Relaxed structures from a DFT study of the gas-phase protolysis CoCl2 + HI → CoClI + HCl

They can include metastable forms and fragments. Learned potentials proposed many of the starting structures.

A free molecule (1 Cl, 1 Co and 1 I atoms, quartet), relaxed in ωB97X-D3(BJ):
3
pbc="F F F"
Co -0.053 -0.035 0.079
Cl -1.358 -0.587 1.626
I 1.411 0.621 -1.704

The products' complex (2 Cl, 1 Co, 1 H and 1 I atoms, quartet), relaxed in ωB97X-D3(BJ):
5
pbc="F F F"
Co -0.537 -0.201 -0.608
Cl 1.416 0.668 0.68
Cl -1.502 -0.99 1.156
I -0.224 0.318 -2.971
H 0.846 0.205 1.743

The reactants' complex (2 Cl, 1 Co, 1 H and 1 I atoms, quartet), relaxed in ωB97X-D3(BJ):
5
pbc="F F F"
Co -0.856 -0.366 -0.429
Cl -2.373 -1.017 0.941
Cl 0.173 0.061 -2.262
I 0.963 0.455 1.412
H 2.092 0.867 0.338
